Relaxed surfaces of PdGe (Pnma)

Miller indices refer to the conventional cell with roughly a = 5.8 Å, b = 3.5 Å, c = 6.3 Å. A slab's termination, or an adsorbate's site, needn't be the most stable one. Unless it was free, the lattice is the bulk crystal's, which may come from another functional.

A (011) slab with Ge8 beyond the crystal's formula (Ge20Pd12), relaxed in r2SCAN:
32
Lattice="5.7636 0 0 0 7.2161 0 0 0 26.3297" pbc="T T F"
Ge 0.021 0.861 7.273
Ge 2.86 4.469 7.273
Ge 1.909 2.27 8.035
Ge 0.973 5.878 8.035
Ge 3.831 0.84 8.908
Ge 4.814 4.448 8.908
Pd 0.017 2.272 9.865
Pd 2.865 5.88 9.865
Pd 2.921 2.979 10.304
Pd 5.725 6.587 10.304
Ge 1.848 0.811 11.079
Ge 1.034 4.419 11.079
Ge 4.681 2.729 12.135
Ge 3.964 6.337 12.135
Pd 0.021 0.621 12.957
Pd 2.861 4.229 12.957
Pd 2.903 1.219 13.372
Pd 5.743 4.827 13.372
Ge 1.082 2.718 14.194
Ge 1.8 6.326 14.194
Ge 4.729 1.028 15.25
Ge 3.916 4.637 15.25
Pd 2.843 2.468 16.026
Pd 0.039 6.076 16.026
Pd 5.746 3.176 16.465
Pd 2.899 6.784 16.465
Ge 0.949 1 17.421
Ge 1.933 4.608 17.421
Ge 3.855 3.178 18.295
Ge 4.791 6.786 18.295
Ge 2.903 0.979 19.057
Ge 5.742 4.587 19.057

A (011) slab with Ge4 beyond the crystal's formula (Ge36Pd32), relaxed in r2SCAN:
68
Lattice="9.2353 0 0 2.0414 9.0068 0 0 0 27.7598" pbc="T T F"
Ge 4.384 8.604 7.325
Ge 4.159 1.376 7.466
Ge 8.405 7.947 8.21
Ge 8.601 1.938 8.262
Ge 2.801 3.452 8.286
Ge 5.083 6.362 8.267
Pd 1.659 1.291 9.135
Pd 6.256 1.334 9.061
Pd 2.742 5.78 9.216
Pd 7.338 5.867 9.209
Pd 9.746 3.948 9.404
Pd 10.646 8.606 9.419
Pd 5.062 4.093 9.454
Pd 6.089 8.551 9.517
Ge 7.371 3.515 10.146
Ge 9.698 6.357 10.103
Ge 3.691 7.958 10.171
Ge 4.065 1.94 10.294
Ge 7.405 0.837 11.289
Ge 1.404 2.546 11.34
Ge 3.834 5.295 11.378
Ge 7.099 7.044 11.356
Pd 0.472 0.329 12.146
Pd 1.453 4.897 12.143
Pd 5.035 0.394 12.175
Pd 6.139 4.837 12.167
Pd 8.373 2.99 12.508
Pd 4.805 7.489 12.47
Pd 9.388 7.508 12.457
Pd 3.73 3.021 12.594
Ge 8.427 5.339 13.344
Ge 2.457 7.009 13.329
Ge 2.754 0.819 13.375
Ge 6.039 2.519 13.361
Ge 9.356 1.477 14.385
Ge 2.459 4.294 14.431
Ge 5.724 5.964 14.416
Ge 8.113 8.783 14.399
Pd 10.422 8.282 15.166
Pd 4.763 3.795 15.303
Pd 9.347 3.814 15.29
Pd 5.778 8.313 15.252
Pd 7.075 1.902 15.585
Pd 2.403 1.967 15.614
Pd 3.463 6.406 15.616
Pd 8.012 6.465 15.593
Ge 7.052 4.258 16.404
Ge 10.317 6.008 16.382
Ge 3.512 8.757 16.42
Ge 4.705 1.459 16.471
Ge 8.045 0.356 17.466
Ge 1.225 3.345 17.589
Ge 6.78 7.788 17.614
Ge 4.454 4.945 17.657
Pd 8.063 2.751 18.243
Pd 3.505 2.696 18.341
Pd 9.089 7.21 18.306
Pd 4.406 7.355 18.355
Pd 2.174 5.523 18.544
Pd 1.215 1.005 18.625
Pd 6.814 5.436 18.551
Pd 5.854 0.962 18.699
Ge 3.509 0.358 19.498
Ge 5.746 3.356 19.55
Ge 9.069 4.941 19.492
Ge 2.115 7.851 19.474
Ge 7.951 0.92 20.294
Ge 9.767 2.699 20.435

A (011) slab with Ge2 beyond the crystal's formula (Ge34Pd32), relaxed in r2SCAN:
66
Lattice="7.2161 0 0 0 11.5271 0 0 0 27.7598" pbc="T T F"
Ge 4.168 4.327 7.614
Ge 4.283 0.872 8.215
Ge 0.664 1.81 8.299
Ge 4.294 6.79 8.291
Ge 0.674 7.543 8.331
Pd 5.698 2.85 9.099
Pd 5.732 8.602 9.22
Pd 2.117 0.015 9.254
Pd 2.113 5.725 9.26
Pd 2.854 2.826 9.379
Pd 2.845 8.545 9.44
Pd 6.435 0.052 9.451
Pd 6.433 5.781 9.495
Ge 0.672 3.872 10.108
Ge 0.692 9.67 10.089
Ge 4.295 10.446 10.15
Ge 4.304 4.677 10.309
Ge 6.288 1.776 11.333
Ge 2.713 1.113 11.361
Ge 2.698 6.893 11.366
Ge 6.316 7.551 11.371
Pd 0.592 5.718 12.142
Pd 0.591 11.485 12.123
Pd 4.155 2.926 12.218
Pd 4.189 8.692 12.184
Pd 4.808 0.012 12.49
Pd 1.189 2.874 12.492
Pd 4.817 5.805 12.529
Pd 1.188 8.634 12.493
Ge 6.297 3.973 13.332
Ge 6.301 9.733 13.328
Ge 2.684 10.456 13.339
Ge 2.673 4.696 13.386
Ge 1.006 1.067 14.374
Ge 4.599 1.791 14.428
Ge 0.995 6.835 14.421
Ge 4.595 7.558 14.432
Pd 6.078 11.486 15.231
Pd 2.49 2.89 15.268
Pd 6.087 5.752 15.27
Pd 2.491 8.657 15.267
Pd 6.74 2.838 15.542
Pd 3.086 0.046 15.618
Pd 3.088 5.806 15.637
Pd 6.706 8.599 15.576
Ge 4.607 3.987 16.427
Ge 0.966 4.65 16.399
Ge 4.579 9.74 16.389
Ge 0.981 10.398 16.393
Ge 6.591 1.087 17.45
Ge 6.601 6.845 17.61
Ge 3.007 1.892 17.652
Ge 2.987 7.62 17.671
Pd 4.46 5.712 18.309
Pd 0.834 8.746 18.32
Pd 4.462 11.509 18.265
Pd 0.825 2.937 18.381
Pd 1.566 0.039 18.5
Pd 1.562 5.748 18.505
Pd 5.163 8.689 18.54
Pd 5.197 2.914 18.661
Ge 3.005 9.748 19.429
Ge 3.015 3.953 19.461
Ge 6.612 4.892 19.545
Ge 6.601 10.501 19.469
Ge 6.727 1.436 20.146

A (011) slab with Ge2 beyond the crystal's formula (Ge34Pd32), relaxed in r2SCAN:
66
Lattice="5.7636 0 0 0 14.4322 0 0 0 27.7598" pbc="T T F"
Ge 0.991 12.918 7.407
Ge 3.987 0.638 8.269
Ge 4.78 4.276 8.313
Ge 3.928 7.893 8.326
Ge 4.798 11.507 8.263
Pd 2.897 12.911 9.079
Pd 0.002 2.105 9.244
Pd 2.942 5.726 9.232
Pd 5.752 9.345 9.258
Pd 2.987 2.84 9.428
Pd 2.982 10.057 9.412
Pd 5.717 6.455 9.455
Pd 5.743 13.686 9.617
Ge 1.086 4.295 10.082
Ge 1.851 7.916 10.114
Ge 1.884 0.719 10.161
Ge 1.096 11.472 10.201
Ge 4.659 2.681 11.366
Ge 3.997 6.323 11.369
Ge 4.637 9.913 11.38
Ge 3.92 13.524 11.375
Pd 2.852 4.184 12.138
Pd 0.029 0.571 12.193
Pd 0.055 7.803 12.154
Pd 2.831 11.397 12.218
Pd 2.897 1.191 12.524
Pd 5.762 4.799 12.451
Pd 2.889 8.405 12.496
Pd 5.735 12.037 12.485
Ge 1.073 2.687 13.321
Ge 1.79 6.282 13.322
Ge 1.063 9.9 13.355
Ge 1.782 13.514 13.379
Ge 4.69 0.992 14.439
Ge 3.981 4.597 14.381
Ge 4.7 8.211 14.405
Ge 3.973 11.829 14.438
Pd 2.866 2.487 15.236
Pd 0.029 6.074 15.275
Pd 2.875 9.707 15.264
Pd 0.002 13.312 15.309
Pd 2.932 6.715 15.542
Pd 5.735 3.108 15.567
Pd 5.708 10.308 15.606
Pd 2.912 13.928 15.622
Ge 1.105 0.998 16.394
Ge 1.844 4.587 16.385
Ge 1.127 8.198 16.38
Ge 1.767 11.788 16.39
Ge 3.879 2.96 17.599
Ge 4.667 6.639 17.559
Ge 3.912 10.195 17.645
Ge 4.678 13.816 17.678
Pd 0.021 4.425 18.143
Pd 2.776 0.839 18.332
Pd 2.782 8.054 18.348
Pd 0.047 11.656 18.305
Pd 5.761 1.574 18.516
Pd 0.012 8.766 18.502
Pd 2.821 12.385 18.528
Pd 2.867 5.2 18.681
Ge 1.835 10.218 19.434
Ge 0.984 13.835 19.447
Ge 1.776 3.041 19.491
Ge 0.966 6.604 19.497
Ge 4.773 5.193 20.353

A (011) slab with Ge6 beyond the crystal's formula (Ge30Pd24), relaxed in r2SCAN:
54
Lattice="7.2161 0 0 0 11.5271 0 0 0 24.6559" pbc="T T F"
Ge 1.759 4.034 7.198
Ge 4.25 4.315 7.448
Ge 0.537 10.037 7.528
Ge 4.325 1.007 8.166
Ge 4.447 6.794 8.231
Ge 0.822 7.595 8.244
Ge 0.757 1.929 8.25
Pd 5.751 2.909 9.099
Pd 2.221 5.711 9.092
Pd 2.162 11.493 9.051
Pd 5.845 8.658 9.199
Pd 6.509 0.02 9.3
Pd 6.582 5.829 9.435
Pd 2.926 8.553 9.384
Pd 2.918 2.908 9.47
Ge 4.351 10.497 10.079
Ge 0.717 3.915 10.242
Ge 4.434 4.783 10.296
Ge 0.809 9.646 10.272
Ge 2.757 1.097 11.26
Ge 6.332 1.774 11.276
Ge 2.716 6.882 11.324
Ge 6.358 7.487 11.342
Pd 0.632 11.469 12.038
Pd 4.232 2.941 12.143
Pd 4.25 8.712 12.059
Pd 0.636 5.718 12.218
Pd 4.812 0.045 12.438
Pd 1.215 2.823 12.513
Pd 4.815 5.822 12.618
Pd 1.198 8.579 12.597
Ge 6.306 9.804 13.314
Ge 2.732 10.408 13.332
Ge 6.332 3.99 13.379
Ge 2.69 4.666 13.396
Ge 1.014 0.98 14.36
Ge 4.731 1.848 14.414
Ge 4.639 7.644 14.384
Ge 1.096 6.794 14.577
Pd 2.53 2.856 15.186
Pd 6.082 11.461 15.221
Pd 2.521 8.737 15.272
Pd 6.154 5.744 15.356
Pd 6.818 8.633 15.456
Pd 3.227 0.053 15.564
Pd 6.912 2.855 15.557
Pd 3.286 5.798 15.605
Ge 4.69 3.834 16.406
Ge 4.626 9.696 16.412
Ge 1 10.496 16.425
Ge 1.122 4.756 16.49
Ge 4.911 7.254 17.127
Ge 1.197 1.448 17.208
Ge 3.689 1.73 17.458

A (011) slab with Ge4 beyond the crystal's formula (Ge16Pd12), relaxed in r2SCAN:
28
Lattice="5.7636 0 0 0 7.2161 0 0 0 24.6559" pbc="T T F"
Ge 1.075 5.404 7.189
Ge 1.345 0.711 7.359
Ge 3.814 0.851 8.238
Ge 4.725 4.43 8.228
Pd 5.76 2.225 9.05
Pd 2.806 5.843 9.027
Pd 2.915 2.988 9.405
Pd 5.721 6.581 9.393
Ge 0.991 4.372 10.213
Ge 1.856 0.842 10.254
Ge 4.642 2.744 11.288
Ge 3.974 6.345 11.283
Pd 0.044 0.623 12.105
Pd 2.817 4.247 12.101
Pd 2.946 1.2 12.555
Pd 5.719 4.824 12.551
Ge 1.122 2.704 13.368
Ge 1.79 6.319 13.373
Ge 4.773 1.076 14.443
Ge 3.907 4.605 14.402
Pd 2.849 2.459 15.251
Pd 0.043 6.083 15.263
Pd 0.004 3.223 15.606
Pd 2.958 6.82 15.629
Ge 1.038 1.017 16.428
Ge 1.95 4.596 16.418
Ge 4.418 4.737 17.297
Ge 4.689 0.044 17.467

A (011) slab with Ge6 beyond the crystal's formula (Ge36Pd30), relaxed in r2SCAN:
66
Lattice="9.2353 0 0 2.0414 9.0068 0 0 0 27.7598" pbc="T T F"
Ge 4.274 8.511 7.405
Ge 4.025 1.333 7.535
Ge 8.508 1.875 8.331
Ge 2.742 3.44 8.302
Ge 5.134 6.328 8.363
Ge 8.154 7.791 8.455
Pd 6.157 1.286 9.11
Pd 1.612 1.257 9.202
Pd 2.656 5.749 9.275
Pd 9.693 3.875 9.442
Pd 5.007 4.087 9.477
Pd 10.55 8.572 9.488
Pd 5.964 8.522 9.614
Ge 9.548 6.268 10.076
Ge 7.319 3.567 10.163
Ge 3.584 7.908 10.196
Ge 4.007 1.944 10.336
Ge 7.174 6.995 11.188
Ge 7.373 0.881 11.322
Ge 1.369 2.537 11.383
Ge 3.826 5.279 11.395
Pd 6.165 4.846 12.113
Pd 0.444 0.317 12.172
Pd 5.029 0.357 12.189
Pd 1.429 4.893 12.16
Pd 4.82 7.465 12.434
Pd 9.392 7.513 12.459
Pd 3.697 3.014 12.617
Pd 8.351 2.998 12.56
Ge 2.473 6.991 13.304
Ge 2.749 0.788 13.361
Ge 6.012 2.535 13.377
Ge 8.413 5.355 13.378
Ge 9.361 1.508 14.399
Ge 5.738 5.948 14.382
Ge 8.139 8.768 14.383
Ge 2.443 4.311 14.455
Pd 10.455 8.289 15.143
Pd 5.8 8.305 15.2
Pd 4.76 3.79 15.301
Pd 9.332 3.838 15.326
Pd 7.081 1.939 15.571
Pd 2.431 1.979 15.588
Pd 3.487 6.409 15.6
Pd 7.986 6.457 15.647
Ge 4.737 1.415 16.438
Ge 10.325 6.024 16.365
Ge 3.547 8.766 16.377
Ge 6.978 4.308 16.572
Ge 8.103 0.352 17.423
Ge 1.332 3.395 17.563
Ge 6.832 7.736 17.596
Ge 4.604 5.035 17.684
Pd 8.187 2.781 18.146
Pd 3.601 2.73 18.272
Pd 9.144 7.216 18.283
Pd 4.459 7.428 18.318
Pd 2.26 5.553 18.485
Pd 1.262 1.039 18.558
Pd 5.953 1.01 18.65
Ge 5.998 3.512 19.305
Ge 3.602 0.421 19.429
Ge 9.018 4.975 19.397
Ge 2.174 7.862 19.457
Ge 8.085 0.963 20.225
Ge 0.642 2.792 20.355

A (011) slab with Ge4 beyond the crystal's formula (Ge34Pd30), relaxed in r2SCAN:
64
Lattice="7.2161 0 0 0 11.5271 0 0 0 25.6315" pbc="T T F"
Ge 0.684 7.96 7.038
Ge 4.415 6.885 7.144
Ge 4.266 1.053 7.229
Ge 0.688 1.899 7.259
Ge 2.114 5.843 7.805
Pd 2.13 0.067 8.192
Pd 5.729 2.86 8.159
Pd 5.76 8.671 8.205
Pd 6.47 0.085 8.397
Pd 6.517 5.886 8.367
Pd 2.86 8.604 8.363
Pd 2.854 2.85 8.461
Ge 4.31 10.519 9.048
Ge 0.667 3.933 9.141
Ge 4.366 4.753 9.054
Ge 0.727 9.726 9.086
Ge 2.684 6.849 10.207
Ge 2.718 1.112 10.338
Ge 6.309 1.767 10.305
Ge 6.318 7.529 10.311
Pd 4.2 2.949 11.118
Pd 0.556 5.713 11.144
Pd 4.193 8.678 11.083
Pd 0.588 11.473 11.11
Pd 4.819 0.007 11.427
Pd 4.774 5.792 11.436
Pd 1.212 8.624 11.405
Pd 1.201 2.87 11.455
Ge 6.281 3.97 12.289
Ge 2.672 4.688 12.298
Ge 6.296 9.706 12.28
Ge 2.695 10.427 12.271
Ge 1.007 1.076 13.334
Ge 4.614 1.794 13.342
Ge 0.984 6.864 13.36
Ge 4.599 7.585 13.351
Pd 2.478 2.893 14.176
Pd 6.076 5.757 14.205
Pd 2.467 8.667 14.226
Pd 6.121 11.499 14.196
Pd 3.123 0.05 14.488
Pd 6.695 2.814 14.513
Pd 3.091 5.818 14.522
Pd 6.702 8.613 14.548
Ge 4.586 3.996 15.327
Ge 0.961 4.651 15.293
Ge 4.577 9.762 15.321
Ge 0.995 10.442 15.425
Ge 3.012 1.83 16.49
Ge 2.952 7.564 16.545
Ge 6.529 1.01 16.577
Ge 6.585 6.772 16.584
Pd 0.825 2.914 17.17
Pd 4.425 5.678 17.235
Pd 0.819 8.687 17.269
Pd 4.378 11.405 17.265
Pd 1.549 5.697 17.44
Pd 5.135 8.62 17.427
Pd 5.166 2.904 17.473
Ge 1.565 11.448 17.827
Ge 2.991 3.865 18.373
Ge 6.629 4.711 18.403
Ge 6.48 10.406 18.487
Ge 2.995 9.331 18.594

A (011) slab with Ge12 beyond the crystal's formula (Ge38Pd26), relaxed in r2SCAN:
64
Lattice="5.7636 0 0 0 14.4322 0 0 0 26.3297" pbc="T T F"
Ge 5.714 0.844 7.346
Ge 2.857 11.704 7.27
Ge 0.025 8.027 7.378
Pd 2.846 4.369 7.517
Ge 1.912 2.214 7.91
Ge 0.991 5.778 7.987
Ge 1.886 9.518 8.054
Ge 0.966 13.098 8.065
Ge 3.79 8.049 8.904
Ge 4.796 11.651 8.938
Ge 3.798 0.8 8.973
Ge 4.8 4.392 8.96
Pd 0.03 2.221 9.89
Pd 2.879 5.902 9.909
Pd 0.004 9.476 9.882
Pd 2.848 13.054 9.908
Pd 5.744 6.57 10.223
Pd 2.918 2.95 10.263
Pd 2.911 10.175 10.331
Pd 5.708 13.769 10.332
Ge 1.033 4.396 11.04
Ge 1.837 0.796 11.105
Ge 1.85 8.003 11.073
Ge 1.022 11.609 11.109
Ge 4.669 2.732 12.126
Ge 3.986 6.333 12.125
Ge 4.68 9.95 12.145
Ge 3.955 13.56 12.163
Pd 2.857 4.231 12.939
Pd 0.031 7.832 12.926
Pd 0.019 0.628 12.978
Pd 2.852 11.446 12.973
Pd 2.906 1.216 13.391
Pd 5.745 4.82 13.351
Pd 2.911 8.433 13.357
Pd 5.733 12.048 13.403
Ge 1.094 2.716 14.204
Ge 1.809 6.32 14.167
Ge 1.084 9.93 14.184
Ge 1.777 13.547 14.205
Ge 3.926 4.651 15.224
Ge 4.742 8.271 15.221
Ge 4.731 1.051 15.289
Ge 3.914 11.877 15.257
Pd 0.055 6.111 15.998
Pd 2.853 9.704 15.998
Pd 2.845 2.498 16.067
Pd 0.02 13.31 16.107
Pd 5.734 3.227 16.439
Pd 2.916 6.825 16.421
Pd 5.759 10.404 16.447
Pd 2.884 13.978 16.421
Ge 0.963 1.055 17.37
Ge 1.966 4.648 17.356
Ge 0.968 8.229 17.392
Ge 1.973 11.831 17.425
Ge 4.797 6.782 18.264
Ge 3.878 10.361 18.275
Ge 4.773 14.102 18.342
Ge 3.851 3.233 18.42
Pd 2.918 1.079 18.813
Ge 0.049 4.604 18.983
Ge 5.738 11.852 18.952
Ge 2.907 8.175 19.06
